Relaxed structures from a DFT study of Si in place of Al at the 180° domain wall on (21-30) in wurtzite AlN

They can include metastable forms and reference structures, such as a clean host or a free molecule. Learned potentials proposed many of the starting structures, and made any amorphous part.

The defect with the wall at one place (Al161N162Si, charge +1), relaxed in r2SCAN+rVV10:
324
Lattice="14.9181 0 0 0 8.2116 0 -0.0002 2.931 27.5021" pbc="T T T"
N 2.636 0.24 0.369
N 7.61 0.24 0.371
N 12.583 0.239 0.369
Al 4.552 0.253 0.38
Al 9.524 0.252 0.383
Al 14.498 0.252 0.378
N 0.149 1.984 0.71
Al 2.065 1.971 0.718
N 5.122 1.984 0.712
Al 7.038 1.971 0.719
N 10.096 1.984 0.713
Al 12.011 1.97 0.719
N 2.633 5.526 1.393
Al 4.554 5.529 1.405
N 7.606 5.526 1.394
Al 9.526 5.529 1.407
N 12.579 5.526 1.394
Al 14.499 5.529 1.405
N 0.164 7.279 1.706
Al 2.051 7.273 1.703
N 5.136 7.279 1.708
Al 7.023 7.273 1.704
N 10.11 7.279 1.71
Al 11.997 7.272 1.703
N 2.647 2.589 2.387
Al 4.538 2.588 2.386
N 7.62 2.589 2.388
Al 9.511 2.588 2.387
N 12.593 2.588 2.388
Al 14.484 2.587 2.386
N 0.162 4.341 2.726
Al 2.054 4.346 2.722
N 5.134 4.342 2.727
Al 7.026 4.346 2.723
N 10.107 4.341 2.728
Al 11.999 4.346 2.723
N 2.643 7.866 3.4
Al 4.54 7.868 3.407
N 7.616 7.866 3.4
Al 9.513 7.868 3.408
N 12.589 7.865 3.4
Al 14.486 7.868 3.406
N 0.158 1.415 3.742
Al 2.056 1.412 3.744
N 5.13 1.415 3.743
Al 7.028 1.412 3.744
N 10.103 1.415 3.743
Al 12.001 1.412 3.744
N 2.644 4.93 4.418
Al 4.541 4.93 4.423
N 7.617 4.93 4.419
Al 9.514 4.93 4.423
N 12.59 4.929 4.418
Al 14.487 4.929 4.423
N 0.158 6.69 4.756
Al 2.057 6.691 4.755
N 5.13 6.69 4.756
Al 7.03 6.69 4.755
N 10.103 6.69 4.756
Al 12.003 6.69 4.755
N 2.644 1.999 5.438
Al 4.543 1.998 5.439
N 7.617 1.999 5.438
Al 9.516 1.998 5.439
N 12.59 1.998 5.438
Al 14.489 1.998 5.439
N 0.158 3.759 5.776
Al 2.055 3.759 5.771
N 5.13 3.759 5.776
Al 7.027 3.759 5.771
N 10.104 3.759 5.775
Al 12 3.759 5.771
Al 4.542 7.277 6.45
Al 9.514 7.277 6.449
Al 14.488 7.277 6.45
N 2.643 7.274 6.452
N 7.616 7.274 6.451
N 12.59 7.274 6.452
N 0.157 0.823 6.795
Al 2.054 0.821 6.787
N 5.129 0.823 6.794
Al 7.026 0.821 6.786
N 10.102 0.823 6.793
Al 11.999 0.821 6.786
N 2.647 4.347 7.468
Al 4.539 4.343 7.471
N 7.621 4.347 7.467
Al 9.512 4.343 7.471
N 12.594 4.347 7.467
Al 14.485 4.343 7.472
N 0.161 6.1 7.809
Al 2.052 6.101 7.809
N 5.133 6.1 7.807
Al 7.024 6.101 7.808
N 10.107 6.1 7.806
Al 11.998 6.101 7.807
N 2.649 1.41 8.486
Al 4.537 1.416 8.491
N 7.623 1.41 8.485
Al 9.509 1.416 8.489
N 12.596 1.409 8.485
Al 14.482 1.416 8.491
N 0.146 3.163 8.803
Al 2.067 3.16 8.789
N 5.119 3.163 8.801
Al 7.04 3.16 8.788
N 10.092 3.162 8.799
Al 12.013 3.159 8.787
N 2.635 6.705 9.484
Al 4.551 6.718 9.476
N 7.609 6.704 9.482
Al 9.524 6.718 9.474
N 12.582 6.703 9.483
Al 14.498 6.717 9.478
N 0.15 8.449 9.825
Al 2.065 8.437 9.813
N 5.123 8.449 9.824
Al 7.038 8.437 9.812
N 10.097 8.449 9.822
Al 12.011 8.436 9.811
Al 0.25 3.771 10.576
N 2.163 3.759 10.576
Al 5.223 3.771 10.574
N 7.138 3.759 10.573
Al 10.195 3.771 10.572
N 12.111 3.758 10.573
Al 2.736 5.49 10.912
N 4.651 5.503 10.916
Al 7.71 5.49 10.91
N 9.627 5.503 10.913
Al 12.681 5.489 10.911
N 14.597 5.503 10.922
Al 0.249 9.048 11.599
N 2.168 9.045 11.598
Al 5.223 9.048 11.599
N 7.143 9.045 11.595
Al 10.194 9.048 11.596
N 12.116 9.044 11.595
Al 2.754 2.579 11.895
N 4.64 2.586 11.912
Al 7.726 2.579 11.895
N 9.613 2.586 11.91
Al 12.697 2.579 11.894
N 14.585 2.587 11.917
Al 0.264 6.108 12.585
N 2.154 6.108 12.594
Al 5.24 6.107 12.579
N 7.131 6.108 12.589
Al 10.211 6.107 12.576
N 12.104 6.107 12.592
Al 2.752 7.865 12.916
N 4.643 7.861 12.931
Al 7.725 7.865 12.915
N 9.618 7.86 12.928
Al 12.695 7.866 12.915
N 14.587 7.863 12.936
Al 0.268 3.176 13.601
N 2.162 3.173 13.604
Al 5.241 3.175 13.6
N 7.137 3.173 13.601
Al 10.21 3.175 13.597
N 12.108 3.173 13.601
Al 2.753 4.93 13.934
N 4.647 4.933 13.946
Al 7.725 4.931 13.936
N 9.625 4.934 13.942
Al 12.693 4.928 13.936
N 14.593 4.93 13.965
N 2.159 8.45 14.623
Al 5.243 8.45 14.616
N 7.139 8.448 14.62
Al 10.21 8.45 14.614
Al 0.265 8.457 14.617
N 12.11 8.45 14.622
Al 2.754 1.997 14.946
Al 7.725 1.998 14.949
Al 12.692 2 14.947
N 4.649 1.999 14.959
N 9.627 1.998 14.957
N 14.594 2.012 14.974
Al 0.273 5.533 15.632
N 2.159 5.517 15.641
Al 5.239 5.518 15.631
N 7.135 5.516 15.636
Al 10.212 5.516 15.628
N 12.121 5.513 15.642
Al 2.759 7.279 15.965
N 4.649 7.276 15.974
Al 7.727 7.276 15.969
N 9.63 7.275 15.974
Al 12.694 7.278 15.965
N 14.593 7.276 15.976
Al 5.241 2.583 16.647
N 7.137 2.585 16.65
Al 10.214 2.584 16.644
Al 0.273 2.568 16.66
N 2.158 2.583 16.654
N 12.124 2.589 16.653
Al 2.748 4.337 16.97
N 4.634 4.346 16.999
Al 7.73 4.342 16.981
N 9.628 4.342 16.985
Al 12.676 4.348 16.998
N 14.626 4.375 17.093
Al 0.275 7.851 17.647
N 2.16 7.859 17.666
Al 5.243 7.86 17.662
N 7.138 7.862 17.666
Al 10.213 7.862 17.663
N 12.123 7.857 17.67
Al 2.761 9.619 18.001
N 4.65 9.619 18.003
Al 7.729 9.623 18.001
N 9.633 9.623 18.002
Al 12.694 9.618 18.002
N 14.596 9.601 18.009
Si 0.275 4.928 18.679
N 2.055 4.929 18.679
Al 5.256 4.929 18.678
N 7.145 4.931 18.678
Al 10.195 4.929 18.678
N 12.095 4.93 18.678
N 14.626 6.581 18.997
Al 2.75 6.702 19.021
N 4.635 6.678 19.015
Al 7.731 6.692 19.019
N 9.629 6.691 19.018
Al 12.675 6.674 19.015
Al 0.277 10.203 19.68
N 2.161 10.212 19.691
Al 5.242 10.209 19.694
N 7.138 10.211 19.694
Al 10.213 10.209 19.696
N 12.124 10.217 19.694
N 14.626 3.826 19.947
Al 2.75 3.747 20.045
N 4.635 3.764 20.021
Al 7.73 3.756 20.035
N 9.628 3.755 20.033
Al 12.675 3.767 20.023
Al 0.273 7.271 20.723
N 2.158 7.276 20.705
Al 5.241 7.275 20.712
N 7.137 7.276 20.707
Al 10.213 7.277 20.713
N 12.124 7.275 20.701
N 4.649 9.036 21.044
N 9.63 9.035 21.046
N 14.596 9.038 21.025
Al 2.757 9.036 21.053
Al 7.728 9.036 21.051
Al 12.693 9.038 21.051
N 2.159 4.347 21.716
Al 5.239 4.345 21.727
N 7.135 4.344 21.72
Al 10.212 4.343 21.729
N 12.121 4.344 21.714
Al 0.273 4.362 21.73
Al 2.758 6.105 22.072
N 4.649 6.104 22.06
Al 7.726 6.103 22.066
N 9.629 6.103 22.061
Al 12.694 6.105 22.071
N 14.593 6.107 22.058
Al 0.266 9.619 22.742
N 2.161 9.622 22.736
Al 5.24 9.622 22.746
N 7.138 9.623 22.739
Al 10.208 9.622 22.749
N 12.111 9.621 22.738
N 14.594 3.173 23.048
Al 2.754 3.17 23.081
N 4.647 3.172 23.072
Al 7.726 3.172 23.079
N 9.626 3.173 23.076
Al 12.694 3.169 23.078
Al 0.265 6.693 23.764
N 2.16 6.688 23.752
Al 5.24 6.69 23.761
N 7.137 6.686 23.753
Al 10.208 6.69 23.762
N 12.108 6.687 23.753
Al 2.754 8.446 24.097
N 4.649 8.448 24.093
Al 7.725 8.445 24.097
N 9.622 8.448 24.096
Al 12.695 8.445 24.098
N 14.593 8.45 24.088
Al 0.263 3.756 24.772
N 2.154 3.76 24.762
Al 5.239 3.756 24.779
N 7.13 3.76 24.766
Al 10.21 3.756 24.781
N 12.104 3.759 24.763
Al 2.753 5.513 25.119
N 4.643 5.512 25.106
Al 7.726 5.513 25.119
N 9.617 5.512 25.109
Al 12.696 5.513 25.119
N 14.587 5.511 25.102
Al 0.266 9.042 25.799
N 2.152 9.034 25.783
Al 5.24 9.042 25.8
N 7.126 9.034 25.786
Al 10.211 9.041 25.802
N 12.098 9.034 25.785
Al 2.735 10.784 26.096
N 4.654 10.788 26.098
Al 7.709 10.784 26.098
N 9.63 10.787 26.101
Al 12.679 10.784 26.097
N 14.599 10.788 26.091
Al 0.25 6.129 26.784
N 2.164 6.117 26.781
Al 5.224 6.131 26.785
N 7.139 6.117 26.783
Al 10.196 6.13 26.787
N 12.112 6.116 26.783
Al 2.736 7.849 27.122
Al 7.709 7.849 27.123
Al 12.681 7.849 27.122
N 4.65 7.862 27.122
N 9.624 7.861 27.124
N 14.596 7.861 27.119

The defect with the wall at one place (Al161N162Si, charge +1), relaxed in r2SCAN+rVV10:
324
Lattice="14.9181 0 0 0 8.2116 0 -0.0002 2.931 27.5021" pbc="T T T"
N 2.645 0.239 0.379
N 7.618 0.24 0.379
N 12.592 0.24 0.382
Al 4.56 0.252 0.378
Al 9.532 0.253 0.38
Al 14.506 0.252 0.382
N 0.159 1.984 0.728
Al 2.075 1.97 0.717
N 5.129 1.984 0.718
Al 7.045 1.971 0.716
N 10.105 1.984 0.722
Al 12.02 1.971 0.718
N 2.64 5.526 1.401
Al 4.561 5.529 1.402
N 7.613 5.526 1.401
Al 9.533 5.529 1.405
N 12.588 5.526 1.404
Al 14.507 5.53 1.405
N 0.171 7.28 1.723
Al 2.058 7.272 1.7
N 5.143 7.279 1.715
Al 7.03 7.272 1.7
N 10.116 7.279 1.718
Al 12.001 7.272 1.701
N 2.651 2.588 2.398
Al 4.544 2.588 2.382
N 7.625 2.589 2.395
Al 9.515 2.588 2.385
N 12.602 2.589 2.4
Al 14.491 2.589 2.391
N 0.168 4.345 2.742
Al 2.061 4.347 2.72
N 5.138 4.342 2.734
Al 7.03 4.346 2.721
N 10.113 4.342 2.737
Al 12.004 4.346 2.721
N 2.647 7.865 3.407
Al 4.546 7.867 3.403
N 7.619 7.865 3.407
Al 9.515 7.868 3.406
N 12.594 7.866 3.41
Al 14.488 7.869 3.407
Al 2.062 1.409 3.742
N 5.131 1.415 3.748
Al 7.031 1.412 3.742
Al 12.002 1.411 3.74
N 0.162 1.411 3.771
N 10.108 1.414 3.752
N 2.645 4.931 4.427
Al 4.545 4.931 4.42
N 7.617 4.929 4.426
Al 9.513 4.931 4.422
N 12.596 4.931 4.429
Al 14.491 4.938 4.422
N 0.161 6.705 4.779
Al 2.063 6.693 4.753
N 5.129 6.691 4.762
Al 7.03 6.691 4.755
N 10.107 6.692 4.765
Al 12.002 6.69 4.752
N 2.634 1.994 5.447
Al 4.543 1.997 5.434
N 7.62 1.997 5.442
Al 9.516 1.999 5.437
N 12.597 1.998 5.446
Al 14.483 2.013 5.438
N 0.162 3.757 5.781
Al 2.062 3.759 5.77
N 5.126 3.756 5.78
Al 7.028 3.757 5.774
N 10.106 3.757 5.78
Al 11.997 3.76 5.77
Al 4.542 7.276 6.449
N 2.631 7.281 6.459
N 7.619 7.278 6.455
Al 9.515 7.276 6.453
N 12.597 7.277 6.46
Al 14.483 7.26 6.466
Al 2.08 0.829 6.803
N 5.127 0.823 6.79
Al 7.025 0.824 6.787
N 10.121 0.827 6.804
Al 12.007 0.819 6.776
N 0.13 0.856 6.899
N 2.632 4.338 7.476
Al 4.543 4.343 7.468
N 7.617 4.343 7.472
Al 9.513 4.341 7.468
N 12.596 4.34 7.472
Al 14.481 4.332 7.453
N 0.16 6.083 7.815
Al 2.062 6.099 7.808
N 5.122 6.103 7.807
Al 7.027 6.104 7.807
N 10.106 6.1 7.808
Al 11.994 6.101 7.806
N 2.661 1.411 8.484
Al 4.561 1.411 8.484
N 7.61 1.412 8.484
Al 9.5 1.411 8.484
N 12.701 1.411 8.485
Si 14.48 1.409 8.485
N 0.13 3.062 8.803
Al 2.08 3.156 8.821
N 5.126 3.173 8.824
Al 7.024 3.174 8.824
N 10.12 3.159 8.821
Al 12.006 3.184 8.827
N 2.632 6.698 9.499
Al 4.542 6.69 9.502
N 7.617 6.692 9.499
Al 9.513 6.69 9.499
N 12.595 6.693 9.497
Al 14.479 6.684 9.486
N 5.127 8.448 9.839
Al 7.025 8.448 9.841
N 0.13 8.518 9.753
Al 2.08 8.46 9.829
N 10.12 8.456 9.827
Al 12.005 8.44 9.85
N 2.631 3.756 10.507
Al 4.542 3.758 10.518
N 7.619 3.757 10.512
Al 9.514 3.756 10.518
N 12.597 3.757 10.511
Al 14.483 3.752 10.529
N 0.159 5.519 10.831
N 10.106 5.517 10.849
Al 2.062 5.519 10.857
N 5.125 5.516 10.852
Al 7.028 5.517 10.857
Al 11.998 5.518 10.859
N 2.634 9.037 11.52
Al 4.543 9.036 11.535
N 7.62 9.036 11.526
Al 9.516 9.038 11.532
N 12.596 9.04 11.522
Al 14.483 9.055 11.536
N 0.162 2.588 11.864
Al 2.062 2.586 11.877
N 5.127 2.584 11.866
Al 7.029 2.584 11.872
N 10.107 2.585 11.866
Al 11.998 2.587 11.877
N 2.645 6.102 12.543
N 7.617 6.104 12.545
N 12.594 6.103 12.542
Al 14.49 6.101 12.548
Al 4.547 6.103 12.555
Al 9.515 6.103 12.552
N 0.162 7.866 12.854
Al 2.062 7.862 12.883
N 5.13 7.865 12.882
Al 7.029 7.864 12.885
N 10.108 7.865 12.877
Al 12.001 7.862 12.886
N 2.648 3.168 13.559
Al 4.548 3.171 13.568
N 7.618 3.168 13.559
Al 9.515 3.171 13.566
N 12.595 3.169 13.558
Al 14.491 3.174 13.57
N 0.163 4.931 13.894
Al 2.061 4.926 13.904
N 5.133 4.929 13.902
Al 7.03 4.926 13.903
N 10.107 4.929 13.899
Al 12.001 4.927 13.903
Al 4.545 8.448 14.587
Al 9.517 8.448 14.585
Al 14.492 8.448 14.578
N 2.651 8.452 14.568
N 7.625 8.452 14.572
N 12.602 8.453 14.568
N 0.168 1.992 14.908
Al 2.059 1.994 14.925
N 5.138 1.993 14.914
Al 7.03 1.994 14.925
N 10.113 1.993 14.912
Al 12.002 1.994 14.924
N 2.657 5.515 15.59
Al 4.544 5.522 15.608
N 7.629 5.515 15.591
Al 9.516 5.523 15.606
N 12.604 5.516 15.589
Al 14.49 5.523 15.604
N 0.156 7.269 15.897
Al 2.077 7.265 15.902
N 5.125 7.269 15.907
Al 7.046 7.265 15.904
N 10.101 7.269 15.903
Al 12.021 7.266 15.902
N 2.643 2.597 16.588
Al 4.56 2.611 16.593
N 7.617 2.598 16.589
Al 9.532 2.612 16.591
N 12.591 2.598 16.586
Al 14.506 2.611 16.59
N 0.16 4.343 16.925
Al 2.075 4.33 16.928
N 5.131 4.342 16.93
Al 7.046 4.33 16.928
N 10.105 4.343 16.927
Al 12.019 4.33 16.927
Al 0.258 7.876 17.686
N 2.172 7.863 17.677
Al 5.231 7.876 17.691
N 7.146 7.864 17.679
Al 10.204 7.876 17.688
N 12.12 7.864 17.677
Al 2.744 9.594 18.027
N 4.66 9.608 18.021
Al 7.718 9.595 18.027
N 9.634 9.608 18.02
Al 12.69 9.595 18.026
N 14.606 9.608 18.018
Al 0.256 4.941 18.712
N 2.176 4.938 18.701
Al 5.23 4.942 18.715
N 7.15 4.939 18.702
Al 10.202 4.941 18.713
N 12.123 4.938 18.701
Al 2.759 6.684 19.011
N 4.646 6.691 19.017
Al 7.733 6.685 19.011
N 9.62 6.692 19.016
Al 12.705 6.685 19.011
N 14.592 6.691 19.014
Al 0.272 10.211 19.694
N 2.162 10.212 19.696
Al 5.245 10.211 19.695
N 7.136 10.213 19.696
Al 10.217 10.212 19.694
N 12.109 10.213 19.695
Al 2.757 3.758 20.03
N 4.648 3.753 20.035
Al 7.73 3.758 20.03
N 9.622 3.754 20.035
Al 12.702 3.758 20.03
N 14.594 3.753 20.034
Al 0.27 7.28 20.714
N 2.166 7.278 20.707
Al 5.243 7.28 20.715
N 7.14 7.278 20.708
Al 10.216 7.28 20.715
N 12.113 7.278 20.707
Al 2.755 9.036 21.052
N 4.653 9.038 21.051
Al 7.728 9.036 21.052
N 9.626 9.039 21.05
Al 12.7 9.036 21.052
N 14.598 9.038 21.05
Al 0.269 4.342 21.73
N 2.166 4.342 21.726
Al 5.242 4.342 21.731
N 7.139 4.342 21.726
Al 10.215 4.342 21.731
N 12.111 4.342 21.726
Al 2.753 6.102 22.063
N 4.652 6.102 22.064
Al 7.726 6.103 22.063
N 9.626 6.102 22.064
Al 12.698 6.103 22.063
N 14.598 6.102 22.064
Al 0.267 9.622 22.747
N 2.166 9.622 22.746
Al 5.24 9.622 22.746
N 7.139 9.623 22.746
Al 10.212 9.622 22.747
N 12.112 9.623 22.746
Al 2.755 3.171 23.078
N 4.652 3.171 23.083
Al 7.728 3.171 23.079
N 9.625 3.171 23.084
Al 12.701 3.171 23.079
N 14.598 3.171 23.084
Al 0.268 6.689 23.758
N 2.166 6.686 23.759
Al 5.241 6.689 23.757
N 7.139 6.686 23.759
Al 10.214 6.689 23.758
N 12.112 6.686 23.76
Al 2.756 8.444 24.094
N 4.653 8.447 24.101
Al 7.729 8.444 24.094
N 9.626 8.447 24.102
Al 12.702 8.445 24.095
N 14.598 8.447 24.102
Al 0.27 3.755 24.78
N 2.162 3.759 24.775
Al 5.243 3.755 24.779
N 7.135 3.76 24.775
Al 10.216 3.755 24.779
N 12.108 3.76 24.776
Al 2.758 5.513 25.115
N 4.649 5.512 25.114
Al 7.731 5.513 25.116
N 9.622 5.512 25.115
Al 12.704 5.513 25.116
N 14.595 5.512 25.116
Al 0.273 9.04 25.798
N 2.16 9.033 25.793
Al 5.246 9.04 25.797
N 7.133 9.034 25.793
Al 10.219 9.04 25.799
N 12.106 9.034 25.794
Al 2.743 10.783 26.095
N 4.663 10.786 26.107
Al 7.716 10.783 26.096
N 9.637 10.787 26.109
Al 12.689 10.784 26.097
N 14.61 10.787 26.111
Al 0.258 6.13 26.786
N 2.173 6.116 26.791
Al 5.231 6.13 26.782
N 7.147 6.117 26.79
Al 10.204 6.13 26.784
N 12.121 6.117 26.792
Al 2.745 7.848 27.119
Al 7.718 7.849 27.12
Al 12.69 7.849 27.121
N 4.659 7.861 27.13
N 9.633 7.861 27.131
N 14.606 7.861 27.133

The defect with the wall at one place (Al161N162Si, charge +1), relaxed in r2SCAN+rVV10:
324
Lattice="14.9181 0 0 0 8.2116 0 -0.0002 2.931 27.5021" pbc="T T T"
N 2.639 0.24 0.375
N 7.612 0.24 0.375
N 12.585 0.24 0.374
Al 4.554 0.252 0.38
Al 9.527 0.252 0.38
Al 14.5 0.252 0.38
N 0.152 1.984 0.716
Al 2.068 1.971 0.717
N 5.125 1.984 0.716
Al 7.04 1.971 0.717
N 10.098 1.984 0.716
Al 12.013 1.971 0.717
N 2.635 5.526 1.398
Al 4.556 5.529 1.404
N 7.608 5.527 1.398
Al 9.529 5.529 1.404
N 12.582 5.526 1.398
Al 14.502 5.529 1.405
N 0.166 7.279 1.713
Al 2.053 7.273 1.702
N 5.138 7.279 1.713
Al 7.025 7.273 1.702
N 10.111 7.279 1.713
Al 11.998 7.273 1.702
N 2.649 2.589 2.392
Al 4.54 2.588 2.385
N 7.622 2.589 2.391
Al 9.513 2.588 2.384
N 12.595 2.589 2.391
Al 14.486 2.588 2.385
N 0.164 4.341 2.733
Al 2.056 4.346 2.722
N 5.136 4.342 2.731
Al 7.028 4.346 2.721
N 10.109 4.341 2.731
Al 12.001 4.346 2.721
N 2.645 7.866 3.405
Al 4.542 7.868 3.406
N 7.617 7.866 3.404
Al 9.514 7.868 3.405
N 12.591 7.866 3.404
Al 14.488 7.868 3.406
N 0.16 1.415 3.748
Al 2.058 1.413 3.744
N 5.131 1.415 3.747
Al 7.03 1.412 3.743
N 10.104 1.415 3.746
Al 12.002 1.412 3.742
N 2.645 4.93 4.424
Al 4.543 4.93 4.422
N 7.618 4.93 4.423
Al 9.515 4.93 4.421
N 12.592 4.93 4.422
Al 14.489 4.929 4.424
N 0.16 6.69 4.761
Al 2.059 6.691 4.754
N 5.131 6.691 4.76
Al 7.031 6.691 4.754
N 10.104 6.69 4.759
Al 12.003 6.69 4.752
N 2.645 1.999 5.444
Al 4.545 1.999 5.438
N 7.617 1.999 5.442
Al 9.516 1.999 5.437
N 12.591 1.999 5.441
Al 14.49 1.999 5.438
N 0.16 3.759 5.787
Al 2.056 3.76 5.771
N 5.13 3.76 5.781
Al 7.028 3.76 5.771
N 10.105 3.759 5.779
Al 12.001 3.759 5.769
Al 4.544 7.277 6.448
Al 9.514 7.277 6.447
Al 14.488 7.277 6.448
N 2.645 7.275 6.457
N 7.616 7.274 6.455
N 12.591 7.274 6.454
N 0.159 0.824 6.801
Al 2.056 0.821 6.786
N 5.129 0.824 6.799
Al 7.027 0.821 6.786
N 10.102 0.823 6.796
Al 11.998 0.82 6.781
N 2.645 4.348 7.476
Al 4.54 4.343 7.473
N 7.621 4.347 7.471
Al 9.513 4.343 7.47
N 12.596 4.348 7.47
Al 14.485 4.345 7.476
N 0.162 6.103 7.815
Al 2.053 6.104 7.808
N 5.133 6.1 7.811
Al 7.025 6.101 7.808
N 10.108 6.1 7.807
Al 11.997 6.101 7.803
N 2.647 1.411 8.493
Al 4.537 1.417 8.491
N 7.624 1.41 8.488
Al 9.511 1.417 8.489
N 12.597 1.408 8.482
Al 14.48 1.417 8.487
N 0.139 3.161 8.823
Al 2.065 3.159 8.79
N 5.116 3.162 8.806
Al 7.038 3.159 8.788
N 10.099 3.163 8.802
Al 12.016 3.156 8.782
N 2.631 6.708 9.489
Al 4.552 6.72 9.476
N 7.612 6.705 9.485
Al 9.527 6.719 9.473
N 12.584 6.704 9.482
Al 14.495 6.725 9.475
Al 2.063 8.439 9.814
Al 7.038 8.437 9.812
N 10.104 8.449 9.824
Al 12.015 8.437 9.805
N 0.141 8.462 9.842
N 5.12 8.451 9.827
N 12.132 3.749 10.574
Al 0.254 3.784 10.58
N 2.156 3.76 10.583
Al 5.225 3.771 10.577
N 7.137 3.758 10.576
Al 10.203 3.769 10.571
Al 2.743 5.491 10.909
N 4.649 5.502 10.914
Al 7.716 5.488 10.911
N 9.637 5.501 10.911
Al 12.679 5.49 10.904
N 14.595 5.503 10.915
Al 0.252 9.033 11.617
N 2.159 9.045 11.605
Al 5.226 9.047 11.602
N 7.143 9.046 11.596
Al 10.202 9.047 11.596
N 12.14 9.046 11.592
Al 2.748 2.573 11.883
N 4.623 2.588 11.921
Al 7.733 2.578 11.893
N 9.622 2.584 11.905
Al 12.68 2.582 11.912
N 14.617 2.617 12.02
Al 0.274 6.096 12.563
N 2.152 6.104 12.589
Al 5.243 6.104 12.577
N 7.132 6.107 12.586
Al 10.214 6.105 12.578
N 12.116 6.1 12.59
N 14.588 7.838 12.935
Al 2.759 7.862 12.918
N 4.642 7.856 12.926
Al 7.729 7.865 12.917
N 9.628 7.86 12.924
Al 12.693 7.859 12.918
Si 0.276 3.173 13.605
N 2.053 3.173 13.6
Al 5.256 3.174 13.601
N 7.144 3.173 13.596
Al 10.195 3.174 13.601
N 12.094 3.171 13.595
N 14.624 4.824 13.918
Al 2.748 4.945 13.942
N 4.633 4.921 13.934
Al 7.729 4.933 13.939
N 9.628 4.935 13.937
Al 12.674 4.915 13.935
Al 0.277 8.442 14.605
Al 5.242 8.449 14.617
Al 10.213 8.449 14.619
N 2.159 8.452 14.613
N 7.137 8.45 14.614
N 12.122 8.456 14.613
N 4.634 2.004 14.94
Al 12.673 2.008 14.941
N 14.625 2.066 14.867
Al 2.748 1.989 14.964
Al 7.728 1.997 14.953
N 9.627 1.996 14.951
Al 0.272 5.512 15.644
N 2.157 5.517 15.626
Al 5.24 5.516 15.631
N 7.136 5.517 15.626
Al 10.213 5.517 15.632
N 12.123 5.516 15.62
N 14.595 7.279 15.946
Al 2.757 7.278 15.974
N 4.648 7.276 15.964
Al 7.727 7.277 15.97
N 9.629 7.276 15.966
Al 12.692 7.279 15.971
N 2.159 2.587 16.638
Al 5.239 2.586 16.646
N 7.135 2.584 16.64
Al 10.212 2.584 16.648
N 12.121 2.584 16.634
Al 0.273 2.603 16.651
Al 2.757 4.346 16.992
N 4.648 4.345 16.98
Al 7.726 4.344 16.986
N 9.629 4.344 16.98
Al 12.694 4.346 16.991
N 14.593 4.349 16.978
Al 0.267 7.86 17.661
N 2.161 7.863 17.656
Al 5.242 7.863 17.665
N 7.138 7.863 17.658
Al 10.21 7.863 17.667
N 12.111 7.862 17.656
Al 2.753 9.621 18.004
N 4.648 9.623 17.992
Al 7.726 9.623 18.002
N 9.626 9.624 17.996
Al 12.693 9.621 18.001
N 14.594 9.625 17.969
Al 0.265 4.934 18.686
N 2.161 4.931 18.672
Al 5.24 4.931 18.681
N 7.138 4.93 18.673
Al 10.209 4.931 18.683
N 12.108 4.93 18.673
Al 2.753 6.69 19.021
N 4.649 6.69 19.012
Al 7.724 6.69 19.02
N 9.623 6.69 19.014
Al 12.694 6.69 19.021
N 14.593 6.692 19.007
Al 0.262 10.209 19.689
N 2.159 10.209 19.685
Al 5.238 10.209 19.695
N 7.136 10.209 19.689
Al 10.209 10.209 19.698
N 12.11 10.208 19.686
Al 2.751 3.757 20.034
N 4.648 3.757 20.027
Al 7.724 3.757 20.035
N 9.622 3.757 20.029
Al 12.694 3.757 20.035
N 14.592 3.756 20.023
Al 0.263 7.277 20.712
N 2.16 7.277 20.705
Al 5.237 7.277 20.713
N 7.135 7.276 20.707
Al 10.208 7.277 20.715
N 12.107 7.276 20.706
N 4.647 9.037 21.044
N 9.621 9.037 21.046
N 14.592 9.037 21.038
Al 2.749 9.036 21.05
Al 7.723 9.036 21.052
Al 12.694 9.036 21.051
Al 0.262 4.342 21.727
N 2.16 4.343 21.72
Al 5.236 4.343 21.728
N 7.134 4.343 21.721
Al 10.208 4.343 21.729
N 12.106 4.343 21.721
Al 2.749 6.103 22.066
N 4.647 6.103 22.061
Al 7.722 6.103 22.067
N 9.62 6.103 22.062
Al 12.694 6.102 22.067
N 14.592 6.102 22.058
Al 0.261 9.622 22.743
N 2.16 9.622 22.739
Al 5.234 9.622 22.746
N 7.133 9.622 22.741
Al 10.207 9.622 22.747
N 12.107 9.622 22.74
Al 2.75 3.171 23.078
N 4.646 3.172 23.077
Al 7.723 3.171 23.079
N 9.62 3.172 23.078
Al 12.695 3.171 23.079
N 14.592 3.171 23.076
Al 0.262 6.689 23.757
N 2.16 6.686 23.755
Al 5.235 6.689 23.758
N 7.133 6.687 23.756
Al 10.208 6.689 23.759
N 12.106 6.686 23.756
Al 2.75 8.445 24.094
N 4.647 8.448 24.096
Al 7.723 8.445 24.095
N 9.62 8.447 24.097
Al 12.696 8.445 24.095
N 14.593 8.448 24.094
Al 0.264 3.755 24.778
N 2.156 3.76 24.769
Al 5.237 3.756 24.779
N 7.129 3.76 24.77
Al 10.21 3.755 24.78
N 12.102 3.76 24.769
Al 2.752 5.513 25.116
N 4.643 5.512 25.11
Al 7.725 5.513 25.117
N 9.616 5.512 25.111
Al 12.697 5.513 25.117
N 14.588 5.512 25.109
Al 0.267 9.04 25.797
N 2.154 9.034 25.787
Al 5.239 9.041 25.798
N 7.126 9.034 25.788
Al 10.212 9.041 25.799
N 12.1 9.034 25.788
Al 2.736 10.784 26.096
N 4.656 10.787 26.103
Al 7.709 10.784 26.096
N 9.63 10.787 26.103
Al 12.682 10.784 26.096
N 14.602 10.787 26.102
Al 0.252 6.13 26.784
N 2.167 6.117 26.785
Al 5.224 6.131 26.784
N 7.14 6.117 26.786
Al 10.197 6.13 26.785
N 12.113 6.117 26.786
Al 2.738 7.849 27.12
Al 7.711 7.849 27.121
Al 12.684 7.849 27.121
N 4.653 7.862 27.126
N 9.626 7.861 27.126
N 14.599 7.862 27.126
